Relaxed structures from a DFT study of interstitial B at the coincidence interface of tetragonal MoSi2(110) with Ti-terminated TiN(111)

They can include metastable forms and reference structures, such as a clean host or a free molecule. Learned potentials proposed many of the starting structures, and made any amorphous part.

A slab (BMo24N27Si48Ti36, net moment 3.4 μB), relaxed in r2SCAN with the first 30 atoms held:
136
Lattice="9.0347 0 0 4.4959 7.8367 0 0 0 33.79" pbc="T T F"
N 1.582 0.814 12.535
N 4.575 0.823 12.461
N 7.62 0.825 12.458
N 3.077 3.426 12.525
N 6.094 3.425 12.522
N 9.102 3.429 12.535
N 4.577 6.044 12.522
N 7.598 6.045 12.522
N 10.599 6.021 12.461
Ti 10.594 7.78 13.434
Ti 4.599 2.537 13.63
Ti 3.063 5.188 13.63
Ti 7.581 2.528 13.669
Ti 6.103 5.179 13.734
Ti 9.111 5.2 13.676
Ti 4.539 7.78 13.669
Ti 7.618 7.778 13.676
Ti 1.567 2.552 13.761
Si 3.794 1.313 15.881
Si 8.425 1.291 15.889
Si 6.064 2.585 15.906
Si 10.635 5.1 15.881
Si 3.833 6.436 15.906
Si 8.305 6.454 15.917
Mo 3.84 3.868 16.049
Mo 8.342 3.867 16.03
Mo 6.08 7.774 16.03
Mo 10.596 7.781 15.954
Si 1.594 2.567 16.229
Si 6.069 5.159 16.208
B 9.107 3.432 5.146
Ti 1.528 2.589 6.466
Ti 4.591 2.568 6.508
Ti 7.654 2.591 6.469
Ti 9.1 5.111 6.469
Ti 3.081 5.17 6.491
Ti 6.088 5.173 6.491
Ti 4.58 7.779 6.492
Ti 7.58 7.778 6.508
Ti 10.604 7.78 6.508
N 3.097 1.68 7.601
N 6.086 1.681 7.596
N 9.113 1.688 7.624
N 4.586 4.304 7.604
N 7.596 4.3 7.624
N 10.609 4.297 7.625
N 6.08 6.91 7.606
N 9.093 6.926 7.598
N 12.113 6.909 7.598
Ti 1.593 0.815 8.825
Ti 4.593 0.818 8.805
Ti 7.599 0.817 8.802
Ti 3.087 3.42 8.82
Ti 6.089 3.421 8.817
Ti 4.581 6.04 8.82
Ti 7.595 6.048 8.818
Ti 10.599 6.048 8.801
Ti 9.106 3.428 8.867
N 10.6 7.781 10.043
N 1.579 2.555 10.074
N 4.581 2.567 10.065
N 7.607 2.563 10.068
N 3.076 5.158 10.06
N 6.093 5.171 10.081
N 9.097 5.163 10.067
N 4.586 7.789 10.062
N 7.574 7.784 10.065
Ti 3.084 1.69 11.312
Ti 6.103 1.705 11.266
Ti 9.105 1.682 11.323
Ti 4.595 4.306 11.336
Ti 10.61 4.3 11.316
Ti 9.075 6.898 11.267
Ti 12.124 6.906 11.272
Ti 7.587 4.301 11.35
Ti 6.079 6.904 11.35
Si 2.71 0.594 18.234
Si 7.218 0.592 18.182
Mo 4.967 1.898 18.226
Si 7.223 3.21 18.235
Si 9.472 4.518 18.234
Mo 11.727 5.827 18.225
Si 4.952 7.131 18.235
Si 9.48 7.135 18.187
Mo 9.467 1.895 18.269
Si 2.727 3.224 18.305
Si 4.937 4.504 18.296
Mo 7.229 5.831 18.265
Si 3.853 1.252 20.504
Si 8.356 1.251 20.52
Si 1.559 2.547 20.525
Si 6.083 2.544 20.502
Mo 3.83 3.863 20.518
Mo 8.347 3.863 20.509
Si 6.101 5.178 20.525
Si 10.611 5.182 20.504
Si 3.807 6.473 20.502
Si 8.338 6.474 20.518
Mo 6.078 7.781 20.509
Mo 10.595 7.781 20.498
Si 2.701 0.592 22.775
Si 7.215 0.59 22.772
Mo 4.964 1.904 22.767
Mo 9.48 1.902 22.77
Si 2.709 3.213 22.782
Si 7.228 3.214 22.774
Si 4.951 4.512 22.783
Si 9.466 4.511 22.775
Mo 7.215 5.823 22.77
Mo 11.73 5.821 22.767
Si 4.958 7.133 22.774
Si 9.479 7.135 22.771
Mo 3.83 3.862 25.018
Mo 8.347 3.862 25.016
Mo 6.078 7.78 25.016
Mo 10.595 7.78 25.016
Si 3.854 1.259 25.057
Si 8.37 1.259 25.058
Si 1.557 2.546 25.059
Si 6.076 2.546 25.057
Si 6.102 5.178 25.059
Si 10.619 5.178 25.057
Si 3.806 6.465 25.057
Si 8.324 6.465 25.058
Mo 4.965 1.902 27.209
Mo 9.482 1.902 27.21
Mo 7.213 5.821 27.21
Mo 11.729 5.821 27.209
Si 2.681 0.58 27.292
Si 7.199 0.58 27.292
Si 2.731 3.225 27.293
Si 7.248 3.225 27.293
Si 4.929 4.498 27.293
Si 9.446 4.498 27.292
Si 4.979 7.143 27.293
Si 9.496 7.143 27.292

A slab (BMo24N27Si48Ti36, net moment 3.5 μB), relaxed in r2SCAN with the first 30 atoms held:
136
Lattice="9.0347 0 0 4.4959 7.8367 0 0 0 33.79" pbc="T T F"
N 1.582 0.814 12.535
N 4.575 0.823 12.461
N 7.62 0.825 12.458
N 3.077 3.426 12.525
N 6.094 3.425 12.522
N 9.102 3.429 12.535
N 4.577 6.044 12.522
N 7.598 6.045 12.522
N 10.599 6.021 12.461
Ti 10.594 7.78 13.434
Ti 4.599 2.537 13.63
Ti 3.063 5.188 13.63
Ti 7.581 2.528 13.669
Ti 6.103 5.179 13.734
Ti 9.111 5.2 13.676
Ti 4.539 7.78 13.669
Ti 7.618 7.778 13.676
Ti 1.567 2.552 13.761
Si 3.794 1.313 15.881
Si 8.425 1.291 15.889
Si 6.064 2.585 15.906
Si 10.635 5.1 15.881
Si 3.833 6.436 15.906
Si 8.305 6.454 15.917
Mo 3.84 3.868 16.049
Mo 8.342 3.867 16.03
Mo 6.08 7.774 16.03
Mo 10.596 7.781 15.954
Si 1.594 2.567 16.229
Si 6.069 5.159 16.208
B 6.081 6.907 5.127
Ti 1.578 2.554 6.492
Ti 4.59 2.562 6.498
Ti 7.604 2.562 6.497
Ti 3.087 5.171 6.495
Ti 6.09 5.219 6.499
Ti 9.094 5.17 6.494
Ti 4.622 7.757 6.497
Ti 7.543 7.757 6.495
Ti 10.599 7.783 6.499
N 3.075 1.701 7.599
N 6.099 1.69 7.598
N 9.121 1.702 7.601
N 4.571 4.3 7.602
N 7.612 4.3 7.603
N 10.608 4.297 7.587
N 9.1 6.897 7.596
N 12.102 6.898 7.595
N 6.085 6.911 7.725
Ti 1.583 0.826 8.841
Ti 4.587 0.815 8.788
Ti 7.613 0.815 8.789
Ti 3.078 3.43 8.81
Ti 6.093 3.434 8.805
Ti 9.107 3.43 8.815
Ti 4.571 6.035 8.836
Ti 7.599 6.034 8.836
Ti 10.603 6.034 8.792
N 10.598 7.781 10.039
N 1.576 2.558 10.079
N 4.579 2.565 10.06
N 7.612 2.566 10.062
N 3.076 5.158 10.07
N 6.091 5.169 10.091
N 9.098 5.158 10.07
N 4.584 7.789 10.072
N 7.578 7.787 10.071
Ti 3.09 1.689 11.315
Ti 6.101 1.703 11.261
Ti 9.101 1.684 11.322
Ti 4.596 4.303 11.335
Ti 10.609 4.301 11.307
Ti 9.078 6.904 11.27
Ti 12.12 6.91 11.269
Ti 7.587 4.298 11.351
Ti 6.08 6.904 11.354
Si 2.71 0.593 18.234
Si 7.218 0.592 18.182
Mo 4.967 1.898 18.226
Si 7.223 3.21 18.235
Si 9.472 4.518 18.234
Mo 11.727 5.827 18.226
Si 4.952 7.131 18.235
Si 9.48 7.135 18.187
Mo 9.467 1.895 18.269
Si 2.727 3.223 18.305
Si 4.937 4.504 18.296
Mo 7.229 5.831 18.265
Si 3.853 1.252 20.504
Si 8.356 1.251 20.52
Si 1.559 2.547 20.525
Si 6.083 2.543 20.502
Mo 3.83 3.863 20.519
Mo 8.347 3.863 20.509
Si 6.101 5.178 20.525
Si 10.611 5.182 20.504
Si 3.807 6.473 20.502
Si 8.338 6.474 20.518
Mo 6.078 7.78 20.509
Mo 10.595 7.781 20.499
Si 2.701 0.592 22.775
Si 7.215 0.59 22.772
Mo 4.964 1.904 22.767
Mo 9.48 1.902 22.77
Si 2.709 3.213 22.782
Si 7.228 3.214 22.774
Si 4.951 4.512 22.783
Si 9.466 4.511 22.775
Mo 7.215 5.823 22.77
Mo 11.73 5.821 22.767
Si 4.958 7.133 22.774
Si 9.479 7.134 22.771
Mo 3.83 3.862 25.018
Mo 8.347 3.862 25.016
Mo 6.078 7.78 25.016
Mo 10.595 7.78 25.016
Si 3.854 1.259 25.056
Si 8.37 1.259 25.058
Si 1.557 2.546 25.059
Si 6.076 2.546 25.057
Si 6.102 5.178 25.059
Si 10.618 5.178 25.056
Si 3.806 6.465 25.057
Si 8.324 6.465 25.058
Mo 4.965 1.902 27.209
Mo 9.482 1.902 27.21
Mo 7.213 5.821 27.21
Mo 11.729 5.821 27.209
Si 2.681 0.58 27.292
Si 7.199 0.58 27.292
Si 2.731 3.225 27.293
Si 7.248 3.225 27.293
Si 4.929 4.498 27.293
Si 9.446 4.498 27.292
Si 4.978 7.143 27.292
Si 9.496 7.143 27.292

A slab (BMo24N27Si48Ti36, net moment 5.3 μB), relaxed in r2SCAN with the first 30 atoms held:
136
Lattice="9.0347 0 0 4.4959 7.8367 0 0 0 33.79" pbc="T T F"
N 1.582 0.814 12.535
N 4.575 0.823 12.461
N 7.62 0.825 12.458
N 3.077 3.426 12.525
N 6.094 3.425 12.522
N 9.102 3.429 12.535
N 4.577 6.044 12.522
N 7.598 6.045 12.522
N 10.599 6.021 12.461
Ti 10.594 7.78 13.434
Ti 4.599 2.537 13.63
Ti 3.063 5.188 13.63
Ti 7.581 2.528 13.669
Ti 6.103 5.179 13.734
Ti 9.111 5.2 13.676
Ti 4.539 7.78 13.669
Ti 7.618 7.778 13.676
Ti 1.567 2.552 13.761
Si 3.794 1.313 15.881
Si 8.425 1.291 15.889
Si 6.064 2.585 15.906
Si 10.635 5.1 15.881
Si 3.833 6.436 15.906
Si 8.305 6.454 15.917
Mo 3.84 3.868 16.049
Mo 8.342 3.867 16.03
Mo 6.08 7.774 16.03
Mo 10.596 7.781 15.954
Si 1.594 2.567 16.229
Si 6.069 5.159 16.208
Ti 1.579 2.559 6.502
Ti 4.592 2.563 6.504
Ti 7.603 2.562 6.503
Ti 3.082 5.17 6.504
Ti 6.09 5.172 6.505
Ti 9.098 5.17 6.503
Ti 4.579 7.782 6.503
Ti 7.586 7.781 6.503
Ti 10.601 7.784 6.504
N 3.084 1.689 7.61
N 6.098 1.69 7.606
N 9.113 1.69 7.611
N 4.586 4.3 7.612
N 7.597 4.3 7.613
N 10.608 4.297 7.61
N 6.084 6.913 7.613
N 9.094 6.911 7.607
N 12.109 6.911 7.606
Ti 1.583 0.816 8.828
Ti 4.592 0.818 8.804
Ti 7.609 0.818 8.805
Ti 3.081 3.429 8.822
Ti 6.093 3.43 8.821
Ti 9.104 3.43 8.828
Ti 4.581 6.041 8.821
Ti 7.59 6.04 8.821
Ti 10.603 6.038 8.804
N 10.598 7.782 10.044
N 1.576 2.557 10.074
N 4.58 2.564 10.066
N 7.611 2.565 10.068
N 3.077 5.159 10.066
N 6.091 5.172 10.086
N 9.097 5.159 10.066
N 4.586 7.787 10.068
N 7.576 7.786 10.066
Ti 3.087 1.688 11.317
Ti 6.101 1.704 11.27
Ti 9.103 1.684 11.323
Ti 4.594 4.305 11.336
Ti 10.609 4.3 11.317
Ti 9.075 6.9 11.271
Ti 12.122 6.906 11.27
Ti 7.588 4.3 11.351
Ti 6.08 6.904 11.351
Si 2.71 0.592 18.236
Si 7.219 0.591 18.184
Mo 4.967 1.897 18.222
Si 7.223 3.208 18.236
Si 9.472 4.516 18.236
Mo 11.727 5.825 18.223
Si 4.951 7.129 18.236
Si 9.48 7.134 18.189
Mo 9.466 1.893 18.267
Si 2.726 3.221 18.307
Si 4.937 4.502 18.297
Mo 7.229 5.83 18.263
Si 3.853 1.249 20.504
Si 8.357 1.25 20.524
Si 1.558 2.546 20.529
Si 6.084 2.541 20.501
Mo 3.83 3.859 20.515
Mo 8.347 3.862 20.505
Si 6.099 5.175 20.524
Si 10.612 5.179 20.509
Si 3.806 6.47 20.506
Si 8.338 6.471 20.517
Mo 6.077 7.778 20.507
Mo 10.596 7.779 20.496
Si 2.697 0.592 22.772
Si 7.22 0.586 22.778
Mo 4.966 1.9 22.76
Mo 9.483 1.903 22.769
Si 2.708 3.211 22.789
Si 7.233 3.214 22.774
Si 4.945 4.506 22.783
Si 9.466 4.508 22.782
Mo 7.212 5.822 22.763
Mo 11.726 5.814 22.766
Si 4.952 7.131 22.78
Si 9.482 7.129 22.768
Si 3.855 1.247 25.037
Si 6.095 2.542 25.027
Mo 3.838 3.852 25.019
Mo 8.338 3.866 25.017
Si 6.082 5.176 25.03
Si 8.323 6.471 25.038
Mo 6.069 7.785 25.008
Mo 10.603 7.77 25.008
Si 8.372 1.265 25.072
Si 1.564 2.553 25.093
Si 10.611 5.165 25.09
Si 3.802 6.452 25.071
Mo 5.055 1.854 27.167
Mo 7.122 5.862 27.167
Si 2.713 0.548 27.285
Si 7.261 0.527 27.277
Mo 9.551 1.956 27.266
Si 7.195 3.245 27.288
Si 4.982 4.471 27.29
Mo 11.659 5.76 27.265
Si 4.915 7.189 27.277
Si 9.463 7.168 27.285
Si 2.967 3.047 27.384
Si 9.209 4.669 27.382
B 10.606 3.86 28.323

A slab (BMo24N27Si48Ti36, net moment 5.3 μB), relaxed in r2SCAN with the first 30 atoms held:
136
Lattice="9.0347 0 0 4.4959 7.8367 0 0 0 33.79" pbc="T T F"
N 1.582 0.814 12.535
N 4.575 0.823 12.461
N 7.62 0.825 12.458
N 3.077 3.426 12.525
N 6.094 3.425 12.522
N 9.102 3.429 12.535
N 4.577 6.044 12.522
N 7.598 6.045 12.522
N 10.599 6.021 12.461
Ti 10.594 7.78 13.434
Ti 4.599 2.537 13.63
Ti 3.063 5.188 13.63
Ti 7.581 2.528 13.669
Ti 6.103 5.179 13.734
Ti 9.111 5.2 13.676
Ti 4.539 7.78 13.669
Ti 7.618 7.778 13.676
Ti 1.567 2.552 13.761
Si 3.794 1.313 15.881
Si 8.425 1.291 15.889
Si 6.064 2.585 15.906
Si 10.635 5.1 15.881
Si 3.833 6.436 15.906
Si 8.305 6.454 15.917
Mo 3.84 3.868 16.049
Mo 8.342 3.867 16.03
Mo 6.08 7.774 16.03
Mo 10.596 7.781 15.954
Si 1.594 2.567 16.229
Si 6.069 5.159 16.208
Ti 1.579 2.559 6.502
Ti 4.592 2.563 6.504
Ti 7.603 2.562 6.503
Ti 3.082 5.17 6.504
Ti 6.09 5.172 6.505
Ti 9.098 5.17 6.504
Ti 4.579 7.782 6.503
Ti 7.586 7.781 6.504
Ti 10.6 7.784 6.504
N 3.084 1.689 7.61
N 6.098 1.69 7.607
N 9.113 1.69 7.611
N 4.586 4.3 7.612
N 7.597 4.3 7.613
N 10.608 4.297 7.61
N 6.084 6.913 7.613
N 9.094 6.911 7.607
N 12.109 6.911 7.607
Ti 1.583 0.816 8.828
Ti 4.592 0.818 8.804
Ti 7.609 0.818 8.805
Ti 3.081 3.429 8.823
Ti 6.093 3.43 8.821
Ti 9.104 3.429 8.828
Ti 4.581 6.041 8.821
Ti 7.59 6.04 8.822
Ti 10.603 6.038 8.804
N 10.598 7.782 10.045
N 1.576 2.557 10.074
N 4.58 2.565 10.066
N 7.611 2.565 10.068
N 3.078 5.159 10.066
N 6.091 5.172 10.086
N 9.097 5.159 10.066
N 4.586 7.787 10.068
N 7.576 7.786 10.066
Ti 3.087 1.688 11.317
Ti 6.101 1.704 11.27
Ti 9.103 1.684 11.323
Ti 4.595 4.305 11.336
Ti 10.609 4.3 11.317
Ti 9.075 6.9 11.271
Ti 12.122 6.906 11.271
Ti 7.588 4.3 11.351
Ti 6.08 6.904 11.351
Si 2.709 0.593 18.236
Si 7.218 0.592 18.183
Mo 4.966 1.898 18.224
Si 7.222 3.209 18.235
Si 9.471 4.518 18.234
Mo 11.727 5.827 18.224
Si 4.952 7.131 18.236
Si 9.479 7.135 18.188
Mo 9.466 1.894 18.268
Si 2.725 3.223 18.306
Si 4.937 4.504 18.297
Mo 7.229 5.831 18.265
Si 3.848 1.25 20.505
Si 8.356 1.251 20.523
Si 1.557 2.546 20.528
Si 6.082 2.544 20.497
Mo 3.829 3.863 20.517
Mo 8.346 3.863 20.506
Si 6.1 5.179 20.528
Si 10.61 5.182 20.5
Si 3.809 6.475 20.503
Si 8.336 6.474 20.521
Mo 6.077 7.781 20.509
Mo 10.594 7.781 20.497
Si 2.688 0.586 22.795
Si 7.218 0.594 22.77
Mo 4.961 1.904 22.759
Mo 9.48 1.9 22.769
Si 2.702 3.212 22.78
Si 7.228 3.215 22.768
Si 4.955 4.514 22.781
Si 9.463 4.511 22.768
Mo 7.211 5.826 22.77
Mo 11.73 5.822 22.759
Si 4.968 7.14 22.794
Si 9.473 7.131 22.769
Si 3.866 1.269 25.023
Si 6.099 2.562 25.019
Mo 3.828 3.863 24.997
Mo 8.345 3.863 24.991
Si 10.592 5.165 25.018
Si 3.79 6.458 25.024
Mo 10.593 7.782 24.996
Si 8.372 1.256 25.09
Si 1.557 2.542 25.091
Si 6.098 5.185 25.091
Si 8.319 6.471 25.09
Mo 6.076 7.782 25.073
Mo 5.035 1.946 27.164
Mo 11.654 5.78 27.164
Si 7.164 0.575 27.3
Mo 9.495 1.877 27.265
Si 2.75 3.251 27.301
Si 7.29 3.252 27.286
Si 4.905 4.476 27.301
Si 9.4 4.475 27.286
Mo 7.195 5.849 27.265
Si 9.525 7.152 27.3
Si 2.964 0.747 27.353
Si 4.69 6.979 27.355
B 6.076 7.781 28.296
